Relaxed surfaces of SrTiN2 (P4/nmm)

Miller indices refer to the conventional cell with roughly a = 3.9 Å, c = 7.7 Å. A slab's termination, or an adsorbate's site, needn't be the most stable one. Unless it was free, the lattice is the bulk crystal's, which may come from another functional.

A (100) slab (8 N, 4 Sr and 4 Ti atoms), relaxed in RPBE:
16
Lattice="3.9255 0 0 0 7.8353 0 0 0 21.2883" pbc="T T F"
N 2.944 4.012 7.667
Sr 0.981 1.192 7.803
Ti 0.981 4.743 7.824
N 0.981 6.534 8.04
N 2.944 1.414 9.46
Ti 2.944 3.277 9.562
N 0.981 3.98 9.662
Sr 2.944 6.582 9.685
Sr 0.981 1.254 11.604
N 2.944 3.856 11.626
Ti 0.981 4.558 11.727
N 0.981 6.421 11.828
N 2.944 1.302 13.249
Ti 2.944 3.092 13.464
Sr 2.944 6.643 13.486
N 0.981 3.824 13.621

A (100) slab with N added as an adsorbate (17 N, 8 Sr and 8 Ti atoms, net moment 1 μB), relaxed in RPBE with the first 16 atoms held:
33
Lattice="-7.8511 0 0 -3.9255 -7.8353 0 0 0 21.2883" pbc="T T F"
N -8.832 -3.824 6.417
N -4.907 -3.824 6.417
Sr -10.795 -6.643 6.553
Sr -6.87 -6.643 6.553
Ti -6.87 -3.092 6.574
Ti -2.944 -3.092 6.574
N -6.87 -1.302 6.79
N -2.944 -1.302 6.79
N -8.832 -6.421 8.21
N -4.907 -6.421 8.21
Ti -8.832 -4.558 8.312
Ti -4.907 -4.558 8.312
N -6.87 -3.856 8.412
N -2.944 -3.856 8.412
Sr -4.907 -1.254 8.435
Sr -0.981 -1.254 8.435
Sr -10.755 -6.583 10.273
Sr -6.914 -6.585 10.273
N -8.833 -3.996 10.37
N -4.908 -3.967 10.375
Ti -6.838 -3.278 10.479
Ti -2.977 -3.277 10.479
N -6.854 -1.412 10.586
N -2.965 -1.412 10.586
N -4.909 -6.62 11.848
N -8.834 -6.524 11.951
Ti -8.834 -4.738 12.193
Ti -4.908 -4.712 12.324
Sr -0.983 -1.283 12.289
Sr -4.91 -1.147 12.266
N -6.86 -3.999 12.386
N -2.955 -3.998 12.386
N -4.907 -6.582 13.176

A (100) slab with N added as an adsorbate (17 N, 8 Sr and 8 Ti atoms, net moment 1 μB), relaxed in RPBE with the first 16 atoms held:
33
Lattice="-7.8511 0 0 -3.9255 -7.8353 0 0 0 21.2883" pbc="T T F"
N -8.832 -3.824 6.417
N -4.907 -3.824 6.417
Sr -10.795 -6.643 6.553
Sr -6.87 -6.643 6.553
Ti -6.87 -3.092 6.574
Ti -2.944 -3.092 6.574
N -6.87 -1.302 6.79
N -2.944 -1.302 6.79
N -8.832 -6.421 8.21
N -4.907 -6.421 8.21
Ti -8.832 -4.558 8.312
Ti -4.907 -4.558 8.312
N -6.87 -3.856 8.412
N -2.944 -3.856 8.412
Sr -4.907 -1.254 8.435
Sr -0.981 -1.254 8.435
Sr -10.796 -6.618 10.315
Sr -6.872 -6.563 10.317
N -8.84 -4.033 10.362
N -4.9 -4.027 10.361
Ti -2.945 -3.268 10.392
N -2.945 -1.412 10.532
Ti -6.871 -3.238 10.65
N -6.871 -1.417 10.608
N -8.836 -6.514 12.023
N -4.907 -6.512 12.02
Ti -9.008 -4.713 12.229
Ti -4.735 -4.712 12.227
N -2.945 -3.966 12.348
Sr -4.856 -1.156 12.285
Sr -1.035 -1.152 12.285
N -7.52 -3.488 12.818
N -6.227 -3.496 12.816

A (100) slab with N added as an adsorbate (17 N, 8 Sr and 8 Ti atoms, net moment 1 μB), relaxed in RPBE with the first 16 atoms held:
33
Lattice="-7.8511 0 0 -3.9255 -7.8353 0 0 0 21.2883" pbc="T T F"
N -8.832 -3.824 6.417
N -4.907 -3.824 6.417
Sr -10.795 -6.643 6.553
Sr -6.87 -6.643 6.553
Ti -6.87 -3.092 6.574
Ti -2.944 -3.092 6.574
N -6.87 -1.302 6.79
N -2.944 -1.302 6.79
N -8.832 -6.421 8.21
N -4.907 -6.421 8.21
Ti -8.832 -4.558 8.312
Ti -4.907 -4.558 8.312
N -6.87 -3.856 8.412
N -2.944 -3.856 8.412
Sr -4.907 -1.254 8.435
Sr -0.981 -1.254 8.435
Sr -10.797 -6.597 10.277
Sr -6.871 -6.562 10.331
N -8.83 -4.022 10.375
N -4.909 -4.02 10.375
Ti -6.871 -3.33 10.465
Ti -2.944 -3.287 10.47
N -6.872 -1.456 10.598
N -2.945 -1.419 10.572
N -8.854 -6.551 11.962
N -4.887 -6.55 11.961
Sr -4.919 -1.179 12.217
Sr -0.972 -1.177 12.219
Ti -8.805 -4.793 12.293
Ti -4.935 -4.791 12.292
N -6.87 -4.156 12.376
N -2.943 -3.789 12.408
N -2.949 -4.461 13.521

A (100) slab with N added as an adsorbate (17 N, 8 Sr and 8 Ti atoms, net moment 1 μB), relaxed in RPBE with the first 16 atoms held:
33
Lattice="-7.8511 0 0 -3.9255 -7.8353 0 0 0 21.2883" pbc="T T F"
N -8.832 -3.824 6.417
N -4.907 -3.824 6.417
Sr -10.795 -6.643 6.553
Sr -6.87 -6.643 6.553
Ti -6.87 -3.092 6.574
Ti -2.944 -3.092 6.574
N -6.87 -1.302 6.79
N -2.944 -1.302 6.79
N -8.832 -6.421 8.21
N -4.907 -6.421 8.21
Ti -8.832 -4.558 8.312
Ti -4.907 -4.558 8.312
N -6.87 -3.856 8.412
N -2.944 -3.856 8.412
Sr -4.907 -1.254 8.435
Sr -0.981 -1.254 8.435
N -8.809 -4.006 10.346
Sr -10.795 -6.636 10.391
Sr -6.831 -6.626 10.409
N -4.938 -3.973 10.398
Ti -6.867 -3.3 10.394
Ti -2.93 -3.29 10.442
N -6.865 -1.46 10.574
N -2.899 -1.446 10.59
N -8.817 -6.576 12.001
N -4.908 -6.56 12.09
Ti -8.887 -4.778 12.181
Ti -4.794 -4.736 12.257
N -2.913 -4.105 12.302
Sr -4.862 -1.23 12.326
Sr -0.934 -1.225 12.308
N -7.106 -3.876 12.649
N -6.091 -3.446 13.339

A (100) slab (16 N, 8 Sr and 8 Ti atoms), relaxed in RPBE with the first 16 atoms held:
32
Lattice="-7.8511 0 0 -3.9255 -7.8353 0 0 0 21.2883" pbc="T T F"
N -8.832 -3.824 6.417
N -4.907 -3.824 6.417
Sr -10.795 -6.643 6.553
Sr -6.87 -6.643 6.553
Ti -6.87 -3.092 6.574
Ti -2.944 -3.092 6.574
N -6.87 -1.302 6.79
N -2.944 -1.302 6.79
N -8.832 -6.421 8.21
N -4.907 -6.421 8.21
Ti -8.832 -4.558 8.312
Ti -4.907 -4.558 8.312
N -6.87 -3.856 8.412
N -2.944 -3.856 8.412
Sr -4.907 -1.254 8.435
Sr -0.981 -1.254 8.435
Sr -10.796 -6.584 10.352
Sr -6.865 -6.582 10.355
N -8.833 -3.979 10.377
N -4.907 -3.993 10.375
Ti -6.867 -3.282 10.478
Ti -2.944 -3.281 10.477
N -6.867 -1.419 10.582
N -2.946 -1.417 10.58
N -8.834 -6.537 11.995
N -4.903 -6.542 12.003
Ti -8.832 -4.747 12.213
Ti -4.905 -4.749 12.215
Sr -4.906 -1.189 12.236
Sr -0.98 -1.198 12.238
N -6.869 -4.025 12.37
N -2.945 -4.013 12.371
